Relaxed structures: Cmcm CaSO4(100) on I41/amd CaCrO4(100)

1 cell of CaSO4(100) on 1 of CaCrO4(100), with [010] along [001]; the film is strained by +3.5% and +1.2% in the plane and −0.7% along its normal. The learned potential PET-MAD placed the film on the substrate, for up to three pairs of terminations. DFT then relaxed up to 6 Å on each side of the interface, with the rest of the substrate held and the rest of the film rigid, and the same atoms of each slab alone.

The interface (22 Ca, 10 Cr, 88 O and 12 S atoms), relaxed in r2SCAN+rVV10:
132
Lattice="6.2562 0 0 0 7.2173 0 0 0 51.2" pbc="T T F"
O 2.572 3.602 6.806
O 2.122 7.202 6.805
O 4.175 1.289 7.98
O 0.521 2.297 7.983
Cr 1.538 3.598 8.036
O 0.517 4.896 7.993
O 4.177 5.907 7.996
Cr 3.156 7.206 8.035
Ca 4.638 3.598 8.156
Ca 0.053 7.207 8.155
O 2.506 3.594 9.375
O 2.188 7.212 9.375
O 5.704 0.003 10.384
O 5.249 3.6 10.384
O 3.702 1.297 11.687
O 0.99 2.306 11.694
Ca 3.116 3.607 11.663
Cr 6.25 3.605 11.684
O 0.987 4.906 11.684
O 3.708 5.914 11.683
Ca 1.578 7.215 11.661
Cr 4.701 7.216 11.683
O 5.702 0 12.977
O 5.247 3.609 12.977
O 2.119 0 13.967
O 2.574 3.609 13.967
Ca 0 0 15.276
Cr 3.128 0 15.276
O 4.138 1.309 15.276
O 0.554 2.299 15.276
Cr 1.564 3.609 15.276
Ca 4.692 3.609 15.276
O 0.554 4.918 15.276
O 4.138 5.908 15.276
O 2.119 0 16.586
O 2.574 3.609 16.586
O 5.702 0 17.576
O 5.247 3.609 17.575
Ca 1.557 0.002 18.871
Cr 4.692 0.001 18.869
O 3.695 1.301 18.864
O 0.996 2.311 18.868
Ca 3.134 3.61 18.871
Cr 6.255 3.611 18.87
O 0.997 4.911 18.863
O 3.694 5.919 18.865
O 5.682 0.001 20.176
O 5.264 3.614 20.176
O 2.115 0.008 21.148
O 2.574 3.622 21.148
Cr 3.09 0.012 22.46
Ca 6.208 0.012 22.487
O 4.093 1.312 22.466
O 0.596 2.321 22.467
Cr 1.598 3.621 22.459
Ca 4.737 3.621 22.486
O 0.596 4.92 22.47
O 4.092 5.929 22.474
O 2.049 0.016 23.731
O 2.638 3.619 23.731
O 5.521 0.017 24.809
O 5.423 3.622 24.808
S 4.548 0.015 25.932
O 3.665 1.205 25.89
O 1.022 2.433 25.89
S 0.139 3.623 25.931
O 1.022 4.813 25.887
O 3.665 6.042 25.888
Ca 1.423 0.015 26
Ca 3.264 3.623 25.999
O 5.364 0.014 27.172
O 5.579 3.624 27.171
O 2.257 0.015 28.247
O 2.428 3.624 28.245
S 1.358 0.015 29.43
Ca 4.513 0.016 29.426
O 0.48 1.207 29.421
O 4.206 2.432 29.419
Ca 0.172 3.623 29.424
S 3.327 3.624 29.428
O 4.205 4.817 29.42
O 0.48 6.04 29.422
O 2.236 0.016 30.624
O 2.449 3.624 30.622
O 5.36 0.015 31.701
O 5.579 3.624 31.699
Ca 1.377 0.014 32.886
S 4.479 0.017 32.888
O 3.61 1.22 32.88
O 1.074 2.42 32.883
S 0.207 3.625 32.885
Ca 3.308 3.626 32.884
O 1.071 4.827 32.885
O 3.617 6.032 32.886
O 5.364 0.016 34.072
O 5.577 3.624 34.07
O 2.232 0.015 35.15
O 2.45 3.624 35.148
S 1.351 0.017 36.337
Ca 4.505 0.014 36.335
O 0.482 1.22 36.328
O 4.202 2.42 36.332
Ca 0.18 3.626 36.333
S 3.335 3.625 36.334
O 4.199 4.827 36.334
O 0.489 6.032 36.335
O 2.236 0.016 37.521
O 2.449 3.624 37.519
O 5.36 0.015 38.598
O 5.579 3.624 38.596
Ca 1.37 0.015 39.796
S 4.476 0.015 39.786
O 3.599 1.207 39.792
O 1.084 2.431 39.788
S 0.207 3.623 39.784
Ca 3.31 3.622 39.794
O 1.083 4.816 39.791
O 3.6 6.039 39.792
O 5.362 0.016 40.977
O 5.578 3.621 40.976
O 2.101 0.014 42.035
O 2.583 3.625 42.035
Ca 4.443 0.017 43.176
Ca 0.232 3.625 43.174
S 1.355 0.017 43.331
S 3.326 3.627 43.332
O 0.442 1.198 43.398
O 4.239 2.446 43.404
O 4.239 4.807 43.399
O 0.444 6.053 43.401
O 2.364 0.021 44.388
O 2.316 3.627 44.387

The strained slab of Cmcm CaSO4(100) alone (12 Ca, 48 O and 12 S atoms), relaxed in r2SCAN+rVV10:
72
Lattice="6.2562 0 0 0 7.2173 0 0 0 33.6" pbc="T T F"
O 5.487 0.019 7.026
O 5.454 3.627 7.024
O 3.57 1.2 8.018
O 1.115 2.445 8.014
O 1.115 4.809 8.016
O 3.57 6.054 8.017
S 4.481 0.018 8.084
S 0.204 3.627 8.082
Ca 1.317 0.018 8.23
Ca 3.368 3.627 8.229
O 5.229 0.017 9.38
O 5.712 3.626 9.378
O 2.23 0.016 10.433
O 2.454 3.624 10.431
S 1.346 0.016 11.628
Ca 4.495 0.016 11.618
O 0.469 1.208 11.623
O 4.216 2.432 11.621
Ca 0.19 3.624 11.616
S 3.339 3.624 11.626
O 4.215 4.817 11.621
O 0.469 6.041 11.624
O 2.236 0.016 12.814
O 2.449 3.624 12.812
O 5.36 0.016 13.891
O 5.578 3.624 13.889
Ca 1.377 0.014 15.076
S 4.479 0.017 15.078
O 3.61 1.22 15.07
O 1.074 2.421 15.073
S 0.207 3.626 15.075
Ca 3.308 3.626 15.075
O 1.071 4.828 15.075
O 3.617 6.032 15.076
O 5.364 0.016 16.263
O 5.577 3.624 16.261
O 2.232 0.016 17.34
O 2.45 3.624 17.338
S 1.351 0.017 18.527
Ca 4.505 0.014 18.525
O 0.482 1.22 18.519
O 4.202 2.421 18.522
Ca 0.18 3.626 18.523
S 3.335 3.626 18.524
O 4.199 4.828 18.524
O 0.489 6.032 18.525
O 2.236 0.016 19.711
O 2.449 3.624 19.709
O 5.36 0.016 20.789
O 5.578 3.624 20.787
Ca 1.37 0.016 21.986
S 4.475 0.015 21.976
O 3.599 1.208 21.982
O 1.084 2.432 21.978
S 0.207 3.624 21.974
Ca 3.31 3.623 21.984
O 1.083 4.817 21.981
O 3.6 6.04 21.983
O 5.362 0.016 23.167
O 5.578 3.622 23.166
O 2.101 0.015 24.226
O 2.583 3.626 24.225
Ca 4.443 0.018 25.366
Ca 0.232 3.626 25.365
S 1.355 0.018 25.521
S 3.326 3.627 25.522
O 0.442 1.198 25.588
O 4.239 2.446 25.594
O 4.239 4.808 25.589
O 0.444 6.054 25.591
O 2.364 0.021 26.578
O 2.316 3.628 26.577
